Relaxed point defects in YCaGaSe4 (Pnma)

Each is one defect in a periodic cell, named by the atoms that it adds and removes. Nearby atoms may have rearranged, and its site needn't be the most stable one. Unless it was free, the lattice is the bulk crystal's, which may come from another functional.

Y in place of one Se atom (Ca8Ga8Se31Y9, charge +4, atomic moments summing to 0.4 μB), relaxed in r2SCAN+rVV10:
56
Lattice="0 8.3347 -6.5796 0 8.3347 6.5796 14.2889 0 0" pbc="T T T"
Y 0.027 8.298 -6.489
Se 13.157 6.241 -4.923
Se 9.434 8.503 -4.874
Se 13.328 10.419 -4.895
Se 2.405 8.526 -4.807
Se 5.907 6.27 -4.723
Ga 1.201 10.419 -3.836
Y 7.296 4.158 -3.258
Ca 3.346 6.198 -3.255
Ca 10.973 10.419 -3.174
Y 7.292 8.214 -3.122
Y 7.291 12.622 -3.123
Ga 13.087 6.244 -2.546
Se 8.37 10.418 -1.697
Se 8.358 2.085 -1.624
Se 12.047 4.311 -1.559
Se 1.05 6.256 -1.553
Se 4.867 8.072 -1.602
Se 11.974 8.152 -1.591
Se 11.972 12.685 -1.589
Se 4.868 12.765 -1.599
Se 1.051 14.581 -1.554
Se 1.426 2.083 -1.483
Se 8.194 6.174 -1.496
Se 1.232 10.418 -1.484
Se 8.194 14.662 -1.497
Se 4.906 4.181 -1.448
Ga 5.979 6.26 -0.51
Ga 5.981 14.576 -0.508
Ca 3.834 10.417 -0.252
Y 14.268 8.323 0.023
Y 14.268 12.514 0.022
Y 0.027 4.204 0.09
Y 3.737 2.082 0.248
Ca 10.613 6.223 0.176
Ca 10.614 14.618 0.175
Ga 8.542 10.419 0.674
Ga 8.303 2.082 0.78
Se 6.199 10.418 1.623
Se 9.432 3.998 1.703
Se 13.157 6.261 1.657
Se 9.55 8.514 1.696
Se 2.371 8.578 1.72
Se 13.2 10.42 1.671
Se 2.372 12.259 1.718
Se 9.547 12.326 1.692
Se 2.407 3.975 1.769
Se 5.908 6.231 1.855
Ga 1.039 10.418 2.647
Ca 3.348 6.301 3.324
Y 7.297 8.344 3.323
Ca 3.961 10.419 3.325
Ca 10.943 10.421 3.519
Ga 13.088 6.256 4.033
Se 12.05 8.192 5.016
Se 4.905 8.32 5.129

Y in place of one Se atom (Ca8Ga8Se31Y9, charge -2, atomic moments summing to 0.5 μB), loosely relaxed in r2SCAN+rVV10:
56
Lattice="0 8.3347 -6.5796 0 8.3347 6.5796 14.2889 0 0" pbc="T T T"
Se 2.772 8.231 -5.506
Se 12.976 6.313 -4.961
Se 9.473 8.638 -5.026
Se 13.663 10.369 -4.802
Se 6.143 6.512 -4.572
Y 4.486 9.954 -4.026
Ga 1.668 10.322 -3.75
Ca 3.443 6.276 -3.413
Ca 11.065 10.456 -3.374
Y 7.195 4.235 -3.31
Y 7.585 8.287 -3.076
Ga 13.025 6.276 -2.567
Se 4.763 12.12 -2.28
Se 4.889 4.475 -1.696
Se 1.007 6.34 -1.658
Se 4.881 8.35 -1.676
Se 8.589 10.545 -1.685
Se 8.176 2.13 -1.575
Se 11.858 8.159 -1.603
Se 11.868 12.697 -1.612
Se 1.035 14.472 -1.62
Se 12.027 4.352 -1.509
Se 8.333 6.15 -1.504
Se 7.836 14.624 -1.488
Se 1.043 10.49 -1.274
Ca 3.681 2.096 -0.77
Ga 6.039 6.324 -0.693
Ga 5.182 14.548 -0.505
Y 14.185 8.395 0.041
Ca 3.707 10.516 -0.037
Ca 10.332 14.653 0.033
Y 0.117 16.594 0.042
Y 0.156 4.163 0.052
Y 14.142 12.495 0.121
Ca 10.577 6.229 0.286
Ga 8.507 10.514 0.704
Ga 7.671 2.07 0.941
Se 2.671 3.944 1.239
Se 9.408 3.918 1.575
Se 13.167 6.205 1.644
Se 2.268 8.479 1.601
Se 6.221 10.526 1.551
Se 5.992 6.295 1.665
Se 9.514 8.57 1.727
Se 2.248 12.361 1.74
Se 13.122 10.402 1.756
Se 9.61 12.381 1.765
Ga 1.141 10.369 2.561
Ca 3.365 6.116 3.032
Y 7.324 4.289 3.326
Y 7.14 8.396 3.351
Ca 10.825 10.435 3.621
Ga 13.076 6.218 4.029
Se 4.663 8.273 4.436
Se 1.006 10.377 4.932
Se 12.032 8.157 5.016

Ga in place of one Se atom (Ca8Ga9Se31Y8, charge +3), relaxed in r2SCAN+rVV10:
56
Lattice="0 8.3347 -6.5796 0 8.3347 6.5796 14.2889 0 0" pbc="T T T"
Se 9.373 8.51 -4.992
Se 5.931 6.208 -4.864
Ga 0.268 11.415 -3.471
Ca 3.564 5.778 -3.277
Y 7.075 8.354 -3.348
Ga 2.245 8.573 -3.313
Ca 10.788 10.364 -3.31
Ga 12.985 6.307 -2.712
Se 12.665 12.364 -2.088
Se 1.031 6.365 -1.834
Se 8.302 10.415 -1.754
Se 11.969 4.377 -1.727
Se 4.656 8.051 -1.746
Se 11.967 8.213 -1.7
Se 4.767 12.687 -1.669
Se 1.282 2.02 -1.568
Se 5.045 4.148 -1.555
Se 8.113 6.362 -1.648
Se 1.371 10.287 -1.634
Ga 5.878 14.573 -0.67
Ga 5.915 6.195 -0.64
Y 0.015 4.175 -0.173
Ca 3.998 10.361 -0.094
Ca 3.787 2.098 -0.024
Ca 10.462 6.265 0.042
Y 14.24 8.337 0.002
Y 0.173 12.56 0.148
Ca 10.359 14.629 0.118
Ga 8.337 2.143 0.62
Ga 8.416 10.363 0.621
Se 13.088 6.221 1.448
Se 13.143 2.046 1.465
Se 2.357 8.433 1.517
Se 9.603 12.273 1.539
Se 13.054 14.617 1.462
Se 6.091 2.12 1.634
Se 9.424 4.035 1.632
Se 9.478 8.479 1.648
Se 2.474 12.181 1.608
Se 5.895 6.313 1.716
Se 6.214 10.476 1.672
Se 13.366 10.451 1.655
Se 2.073 3.981 1.807
Ga 1.331 10.291 2.599
Ca 3.392 6.285 3.188
Y 7.346 12.533 3.247
Y 7.105 4.195 3.282
Y 7.149 8.375 3.318
Ca 10.967 10.402 3.303
Ga 13.274 6.28 3.8
Se 11.834 7.945 4.747
Se 8.476 10.431 4.833
Se 8.122 6.249 4.923
Se 1.117 6.363 5.004
Se 4.802 8.191 4.984
Y 14.008 8.364 6.347

Ga in place of one Se atom (Ca8Ga9Se31Y8, charge +5), loosely relaxed in r2SCAN+rVV10:
56
Lattice="0 8.3347 -6.5796 0 8.3347 6.5796 14.2889 0 0" pbc="T T T"
Se 13.103 6.398 -5.045
Se 9.496 8.494 -4.897
Se 6.167 10.404 -4.882
Se 5.978 6.192 -4.726
Ga 0.905 11.044 -3.683
Y 7.233 4.157 -3.168
Ca 3.495 6.238 -3.171
Y 7.209 8.346 -3.219
Ca 10.861 10.411 -3.215
Ga 13.041 6.344 -2.654
Se 12.026 4.389 -1.693
Se 1.015 6.377 -1.692
Se 11.932 8.213 -1.658
Se 8.317 10.526 -1.715
Se 8.176 6.29 -1.561
Se 4.838 8.226 -1.612
Se 11.901 12.624 -1.608
Se 4.727 12.692 -1.643
Se 1.344 2.055 -1.471
Se 4.884 4.389 -1.544
Se 1.303 10.532 -1.481
Ga 5.961 6.344 -0.604
Ga 6.044 14.519 -0.492
Ga 3.049 14.018 -0.434
Ca 3.985 2.197 -0.086
Y 0.021 4.258 -0.116
Y 14.197 8.405 -0.075
Ca 3.951 10.429 -0.002
Ca 10.532 6.241 0.054
Y 14.165 12.575 0.056
Ca 10.433 14.597 0.133
Ga 8.438 10.529 0.646
Ga 8.412 2.04 0.685
Se 2.409 12.733 1.438
Se 13.131 6.266 1.533
Se 9.675 8.626 1.527
Se 13.302 2.131 1.648
Se 2.377 3.957 1.61
Se 9.503 3.998 1.604
Se 2.333 8.595 1.562
Se 6.222 10.416 1.727
Se 13.297 10.485 1.731
Se 9.49 12.405 1.695
Se 5.944 6.339 1.784
Ga 1.027 10.025 2.829
Ca 3.35 6.33 2.985
Y 7.475 8.335 3.09
Y 7.246 4.205 3.183
Ca 10.89 10.543 3.401
Ga 12.808 6.144 3.848
Se 11.818 8.109 4.798
Se 0.954 6.313 4.852
Se 8.344 10.328 4.892
Se 8.103 6.299 4.952
Se 4.213 7.748 5.573
Y 13.971 8.411 6.396

Ga in place of one Se atom (Ca8Ga9Se31Y8, charge -1, atomic moments summing to 0.9 μB), loosely relaxed in r2SCAN+rVV10:
56
Lattice="0 8.3347 -6.5796 0 8.3347 6.5796 14.2889 0 0" pbc="T T T"
Y 14.246 8.422 -6.508
Ga 2.474 8.123 -5.03
Se 9.447 8.509 -4.919
Se 5.957 6.197 -4.825
Ga 1.32 10.195 -4.108
Y 7.107 8.333 -3.294
Y 7.12 12.509 -3.272
Ca 3.436 6 -3.238
Ca 10.939 10.446 -3.234
Ga 13.024 6.277 -2.661
Se 11.963 4.364 -1.661
Se 0.98 6.304 -1.698
Se 11.943 8.193 -1.659
Se 8.356 10.414 -1.724
Se 11.953 12.701 -1.661
Se 1.23 2.11 -1.57
Se 4.989 4.24 -1.558
Se 8.184 6.29 -1.638
Se 4.795 8.096 -1.635
Se 1.199 10.477 -1.602
Se 4.8 12.667 -1.627
Se 8.117 14.589 -1.619
Ga 5.96 6.249 -0.618
Ga 5.871 14.583 -0.632
Y 0.019 8.408 -0.062
Ca 3.733 10.385 -0.1
Y 0.029 12.54 -0.052
Ca 3.732 2.12 -0.037
Y 0.017 4.223 0.019
Ca 10.537 6.266 0.075
Ca 10.503 14.609 0.054
Ga 8.385 2.1 0.675
Ga 8.371 10.4 0.662
Se 13.062 6.328 1.536
Se 13.017 14.596 1.542
Se 6.132 2.088 1.646
Se 13.181 2.211 1.571
Se 2.299 4.044 1.626
Se 2.31 8.484 1.637
Se 13.287 10.46 1.617
Se 2.332 12.306 1.624
Se 9.515 12.306 1.61
Se 9.432 4.037 1.656
Se 9.447 8.493 1.665
Se 6.131 10.441 1.656
Se 5.9 6.277 1.763
Ga 1.232 10.411 2.621
Ca 3.309 6.234 3.226
Y 7.126 8.358 3.326
Y 7.244 12.5 3.289
Ca 10.977 10.42 3.355
Ga 13.048 6.276 3.919
Se 0.968 6.339 4.927
Se 11.948 8.176 4.921
Se 8.434 10.41 4.867
Se 4.804 8.166 4.957

Ga in place of one Se atom (Ca8Ga9Se31Y8, charge -3), relaxed in r2SCAN+rVV10:
56
Lattice="0 8.3347 -6.5796 0 8.3347 6.5796 14.2889 0 0" pbc="T T T"
Y 0.284 8.322 -6.346
Ga 2.683 8.36 -4.865
Se 9.357 8.468 -4.879
Ga 1.208 10.197 -4.05
Ca 3.337 5.893 -3.343
Y 7.207 4.179 -3.237
Y 6.906 8.281 -3.212
Ca 10.921 10.368 -3.208
Se 4.097 8.646 -2.764
Ga 13.044 6.17 -2.627
Se 8.406 6.26 -1.911
Se 11.974 8.122 -1.654
Se 8.309 10.368 -1.729
Se 11.991 4.253 -1.622
Se 0.985 6.206 -1.648
Se 1.054 10.439 -1.556
Se 4.848 12.643 -1.643
Se 11.929 12.698 -1.641
Se 1.031 14.565 -1.625
Se 8.174 14.57 -1.616
Se 1.349 2.004 -1.529
Se 5.013 4.502 -1.515
Ga 5.969 6.804 -0.687
Ga 5.91 14.573 -0.66
Ca 3.717 10.259 -0.316
Ca 3.842 2.296 -0.08
Ca 10.503 6.213 0.019
Y 0.006 8.323 -0.025
Y 14.28 12.479 -0.003
Y 0.038 4.107 0.056
Ca 10.541 14.638 0.104
Ga 8.446 2.082 0.655
Ga 8.367 10.379 0.661
Se 13.137 2.093 1.533
Se 2.384 12.179 1.522
Se 6.218 2.105 1.577
Se 13.05 6.243 1.574
Se 2.368 8.395 1.557
Se 9.465 8.45 1.644
Se 6.119 10.393 1.625
Se 9.51 12.266 1.611
Se 13.073 14.571 1.573
Se 2.27 4.038 1.725
Se 9.523 3.996 1.667
Se 13.299 10.375 1.662
Se 5.905 14.463 1.71
Se 5.978 6.239 1.797
Ga 1.292 10.319 2.627
Ca 3.4 6.234 3.239
Y 7.156 4.17 3.268
Y 7.124 8.31 3.301
Ca 10.974 10.337 3.371
Ga 13.078 6.278 3.977
Se 8.438 10.384 4.843
Se 4.84 8.187 4.977
Se 12.121 8.207 5.043

Ga in place of one Se atom (Ca8Ga9Se31Y8, charge +4, atomic moments summing to 0.7 μB), relaxed in r2SCAN+rVV10:
56
Lattice="0 8.3347 -6.5796 0 8.3347 6.5796 14.2889 0 0" pbc="T T T"
Se 13.153 6.402 -5.008
Se 9.446 8.498 -4.928
Se 6.122 10.443 -4.889
Se 5.876 6.263 -4.845
Ga 0.867 11.026 -3.68
Y 7.223 4.194 -3.244
Ca 3.397 6.136 -3.191
Y 7.161 8.377 -3.248
Ca 10.844 10.403 -3.19
Ga 13.004 6.331 -2.615
Se 11.972 4.372 -1.675
Se 0.984 6.367 -1.664
Se 4.792 8.165 -1.676
Se 8.287 10.493 -1.7
Se 4.908 4.375 -1.595
Se 8.177 6.313 -1.622
Se 11.916 8.213 -1.608
Se 11.988 12.612 -1.597
Se 1.339 2.037 -1.511
Se 1.272 10.484 -1.488
Se 4.734 12.79 -1.547
Ga 5.966 6.329 -0.635
Ga 6.196 14.604 -0.61
Ca 3.972 2.177 -0.168
Y 0.019 4.209 -0.135
Ca 3.899 10.377 -0.066
Ga 3.296 14.318 -0.135
Y 14.197 8.383 0.026
Ca 10.495 6.264 0.101
Y 14.23 12.545 0.114
Ca 10.507 14.57 0.164
Ga 8.376 2.079 0.679
Ga 8.36 10.423 0.675
Se 13.273 2.104 1.637
Se 2.368 3.914 1.623
Se 9.475 4.001 1.643
Se 13.127 6.207 1.562
Se 2.324 8.56 1.573
Se 9.459 12.347 1.631
Se 2.381 12.381 1.645
Se 5.904 6.294 1.744
Se 9.439 8.514 1.662
Se 6.132 10.475 1.707
Se 13.299 10.47 1.75
Ga 1.241 10.366 2.672
Ca 3.319 6.302 3.015
Y 7.202 4.209 3.218
Y 7.146 8.376 3.265
Ca 10.857 10.48 3.356
Ga 12.925 6.157 3.9
Se 11.827 8.093 4.813
Se 8.269 6.284 4.867
Se 8.332 10.404 4.886
Se 1.043 6.302 4.97
Se 4.698 8.013 5.092
Y 14.006 8.408 6.366

Ga in place of one Se atom (Ca8Ga9Se31Y8, charge -2, atomic moments summing to 0.4 μB), relaxed in r2SCAN+rVV10:
56
Lattice="0 8.3347 -6.5796 0 8.3347 6.5796 14.2889 0 0" pbc="T T T"
Y 0.215 8.332 -6.395
Se 9.351 8.468 -4.88
Ga 2.666 8.341 -4.822
Ga 1.213 10.253 -4.041
Ca 3.387 5.85 -3.323
Y 7.231 4.172 -3.247
Y 6.911 8.28 -3.219
Ca 10.895 10.368 -3.213
Se 4.08 8.615 -2.758
Ga 13.048 6.201 -2.616
Se 8.402 6.264 -1.907
Se 1.003 6.226 -1.653
Se 8.299 10.364 -1.731
Se 11.999 4.278 -1.64
Se 11.974 8.137 -1.644
Se 1.061 10.446 -1.576
Se 4.84 12.634 -1.644
Se 11.925 12.695 -1.634
Se 1.028 14.57 -1.621
Se 8.164 14.568 -1.614
Se 1.334 2.051 -1.548
Se 5.05 4.494 -1.502
Ga 5.996 6.805 -0.684
Ga 5.908 14.558 -0.653
Ca 3.75 10.256 -0.31
Ca 3.891 2.286 -0.131
Ca 10.48 6.216 0.024
Y 0 8.326 -0.018
Y 14.264 12.481 -0.007
Y 0.015 4.149 0.052
Ca 10.514 14.633 0.115
Ga 8.437 2.082 0.651
Ga 8.366 10.37 0.657
Se 13.155 2.103 1.545
Se 2.371 12.166 1.536
Se 6.21 2.104 1.583
Se 13.041 6.255 1.577
Se 2.367 8.403 1.579
Se 9.465 8.449 1.65
Se 6.121 10.393 1.628
Se 9.524 12.255 1.6
Se 13.081 14.579 1.585
Se 2.289 4.014 1.668
Se 9.518 3.992 1.662
Se 13.322 10.378 1.695
Se 5.91 14.456 1.715
Se 5.977 6.237 1.795
Ga 1.302 10.31 2.626
Ca 3.412 6.211 3.231
Y 7.158 4.171 3.27
Y 7.119 8.308 3.304
Ca 10.956 10.345 3.37
Ga 13.078 6.262 3.976
Se 8.436 10.378 4.843
Se 4.821 8.165 4.983
Se 12.117 8.196 5.038

Y in place of one Ca atom (Ca15Ga16Se64Y17, charge +1), relaxed in r2SCAN+rVV10:
112
Lattice="0 -8.3347 -13.1592 0 8.3347 -13.1592 14.2889 -8.3347 0" pbc="T T T"
Ca 3.343 -2.086 -23.108
Ca 10.935 -6.251 -22.955
Y 7.146 -4.163 -23.018
Se 8.379 -6.25 -21.459
Se 11.978 -8.495 -21.374
Se 4.812 -3.966 -21.373
Se 11.979 -4.008 -21.373
Se 1.005 -2.081 -21.381
Se 8.13 -2.059 -21.364
Se 4.803 -0.124 -21.347
Se 1.313 2.082 -21.291
Ga 5.903 -2.078 -20.369
Ca 3.798 -6.252 -19.811
Y 14.283 -8.346 -19.745
Ca 10.504 -2.086 -19.653
Ga 8.397 -6.251 -19.075
Se 13.079 -10.406 -18.171
Se 9.477 -8.165 -18.084
Se 6.153 -6.252 -18.095
Se 13.321 -6.25 -18.083
Se 2.332 -4.34 -18.096
Se 9.477 -4.338 -18.084
Se 2.396 0.205 -18.134
Se 5.903 -2.078 -17.996
Ga 1.249 -6.251 -17.106
Ga 1.255 2.083 -17.097
Ca 3.356 -2.106 -16.509
Y 7.151 -8.332 -16.443
Ca 10.939 -6.251 -16.366
Y 7.151 -4.172 -16.443
Y 7.142 -0.011 -16.422
Ga 13.042 -10.416 -15.784
Ga 13.042 -2.086 -15.784
Se 8.384 -6.251 -14.88
Se 8.372 2.085 -14.878
Se 11.964 -12.33 -14.798
Se 8.139 -10.418 -14.784
Se 4.822 -8.502 -14.807
Se 11.964 -8.504 -14.794
Se 4.822 -4.001 -14.806
Se 11.964 -3.998 -14.794
Se 0.999 -2.08 -14.808
Se 8.139 -2.084 -14.784
Se 4.807 -0.176 -14.8
Se 11.964 -0.172 -14.798
Se 4.807 4.343 -14.8
Se 0.999 6.245 -14.808
Se 1.232 -6.253 -14.723
Se 1.256 2.082 -14.731
Ga 5.892 -10.413 -13.811
Ga 5.891 -2.09 -13.811
Ca 3.795 -6.252 -13.25
Y 0.002 -8.333 -13.159
Y 0.002 -4.169 -13.159
Y 0.002 0.001 -13.15
Ca 3.801 2.083 -13.22
Y 0.001 4.166 -13.15
Ca 10.502 -10.421 -13.077
Ca 10.502 -2.081 -13.077
Ga 8.392 -6.252 -12.5
Ga 8.388 2.083 -12.488
Se 13.061 -10.419 -11.589
Se 13.061 -2.081 -11.59
Se 13.321 -14.585 -11.476
Se 9.469 -12.671 -11.503
Se 2.347 -8.168 -11.524
Se 9.477 -8.162 -11.507
Se 6.143 -6.252 -11.523
Se 13.29 -6.251 -11.5
Se 2.347 -4.334 -11.524
Se 9.477 -4.342 -11.508
Se 2.332 0.171 -11.511
Se 9.469 0.169 -11.502
Se 6.146 2.083 -11.501
Se 2.332 3.996 -11.512
Se 5.904 -10.415 -11.422
Se 5.905 -2.09 -11.422
Ga 1.285 -6.251 -10.544
Ga 1.248 2.083 -10.525
Y 7.159 -8.329 -9.891
Y 7.16 -4.174 -9.891
Ca 3.344 -2.082 -9.948
Y 7.146 -0.005 -9.859
Ca 10.944 -6.251 -9.783
Ga 13.048 -10.419 -9.208
Ga 13.048 -2.083 -9.208
Se 8.372 -6.25 -8.312
Se 11.965 -8.513 -8.214
Se 4.803 -4.044 -8.187
Se 11.965 -3.99 -8.214
Se 1.005 -2.087 -8.222
Se 8.131 -2.107 -8.205
Se 4.813 -0.201 -8.214
Se 1.244 2.082 -8.143
Ga 5.904 -2.09 -7.21
Y 3.799 -6.252 -6.655
Y 14.284 -12.491 -6.586
Y 0.006 0.009 -6.576
Y 0.007 4.159 -6.576
Ca 10.504 -2.081 -6.494
Ga 8.389 -6.252 -5.936
Se 13.078 -10.428 -5.011
Se 6.11 -6.253 -4.962
Se 2.396 -4.372 -4.974
Se 9.448 -8.161 -4.931
Se 13.291 -6.25 -4.924
Se 9.448 -4.342 -4.932
Se 2.332 0.172 -4.937
Se 5.903 -2.093 -4.837
Y 7.142 -4.158 -3.263
Ca 3.356 -2.061 -3.35
Ca 10.934 -6.252 -3.211

Ca in place of one Y atom (Ca17Ga16Se64Y15, charge -1), relaxed in r2SCAN+rVV10:
112
Lattice="0 -8.3347 -13.1592 0 8.3347 -13.1592 14.2889 -8.3347 0" pbc="T T T"
Ca 3.335 -2.058 -23.119
Ca 10.967 -6.258 -22.962
Y 7.145 -4.17 -23.028
Se 8.387 -6.251 -21.465
Se 11.952 -8.523 -21.373
Se 4.817 -3.991 -21.393
Se 11.953 -3.993 -21.375
Se 0.985 -2.092 -21.396
Se 8.146 -2.085 -21.38
Se 4.828 -0.173 -21.377
Se 1.234 2.089 -21.288
Ga 5.904 -2.086 -20.393
Ca 3.785 -6.248 -19.827
Y 0.001 0 -19.751
Ca 10.506 -2.082 -19.659
Ga 8.387 -6.251 -19.081
Se 13.059 -10.415 -18.171
Se 9.467 -8.163 -18.089
Se 6.142 -6.251 -18.1
Se 13.293 -6.253 -18.089
Se 2.345 -4.318 -18.132
Se 9.468 -4.341 -18.09
Se 2.327 0.169 -18.098
Se 5.91 -2.088 -18.008
Ga 1.268 -6.223 -17.1
Ga 1.248 2.085 -17.105
Ca 3.342 -2.087 -16.522
Y 7.139 -8.337 -16.449
Ca 10.943 -6.25 -16.367
Y 7.144 -4.168 -16.444
Y 7.147 0 -16.448
Ga 13.046 -10.423 -15.787
Ga 13.035 -2.078 -15.788
Se 8.376 -6.255 -14.887
Se 8.373 2.089 -14.884
Se 0.984 6.196 -14.851
Se 11.959 -12.331 -14.803
Se 8.146 -10.418 -14.8
Se 4.821 -8.506 -14.81
Se 11.956 -8.51 -14.8
Se 4.821 -3.995 -14.81
Se 11.95 -4.013 -14.804
Se 0.996 -2.08 -14.809
Se 8.137 -2.083 -14.798
Se 4.818 -0.169 -14.81
Se 11.901 -0.207 -14.84
Se 4.819 4.34 -14.81
Se 1.269 -6.205 -14.745
Se 1.232 2.074 -14.724
Ga 5.898 -10.417 -13.82
Ga 5.896 -2.084 -13.819
Ca 3.769 -6.255 -13.227
Y 0.009 -4.199 -13.152
Y 14.277 -4.139 -13.167
Y 0 -0.002 -13.16
Ca 3.78 2.089 -13.239
Ca 10.508 -10.424 -13.08
Ca 10.52 -2.08 -13.092
Ga 8.392 -6.251 -12.5
Ga 8.39 2.081 -12.499
Se 13.056 -10.412 -11.595
Se 13.02 -2.132 -11.575
Se 13.304 -14.536 -11.468
Se 9.47 -12.676 -11.509
Se 9.47 -8.166 -11.509
Se 2.39 -8.128 -11.479
Se 6.151 -6.253 -11.521
Se 13.291 -6.258 -11.51
Se 2.337 -4.323 -11.516
Se 9.467 -4.34 -11.51
Se 2.333 0.174 -11.519
Se 9.467 0.17 -11.509
Se 6.142 2.082 -11.519
Se 2.328 3.995 -11.517
Se 5.915 -10.425 -11.435
Se 5.912 -2.081 -11.433
Ga 1.254 -6.258 -10.531
Ga 1.242 2.086 -10.532
Ca 3.345 -2.086 -9.952
Y 7.141 -8.336 -9.872
Y 7.144 -4.168 -9.875
Y 7.149 0.001 -9.871
Ca 10.947 -6.249 -9.797
Ga 13.04 -10.422 -9.214
Ga 13.02 -2.113 -9.22
Se 8.379 -6.248 -8.311
Se 11.961 -8.506 -8.222
Se 4.82 -3.996 -8.229
Se 11.944 -4.018 -8.187
Se 0.996 -2.083 -8.231
Se 8.146 -2.084 -8.219
Se 4.821 -0.173 -8.231
Se 1.229 2.079 -8.148
Ga 5.901 -2.085 -7.238
Ca 3.782 -6.254 -6.66
Y 0 -4.168 -6.58
Y -0.001 -0.001 -6.569
Y 0 4.167 -6.58
Ca 10.503 -2.088 -6.493
Ga 8.385 -6.25 -5.926
Se 13.054 -10.425 -5.032
Se 9.46 -8.163 -4.942
Se 6.142 -6.251 -4.939
Se 13.303 -6.244 -4.923
Se 2.335 -4.343 -4.944
Se 9.471 -4.345 -4.926
Se 5.901 -2.085 -4.854
Se 2.336 0.187 -4.947
Ca 3.322 -2.078 -3.358
Y 7.143 -4.166 -3.291
Ca 10.953 -6.279 -3.201
Ca 0.001 -0.002 -0.001
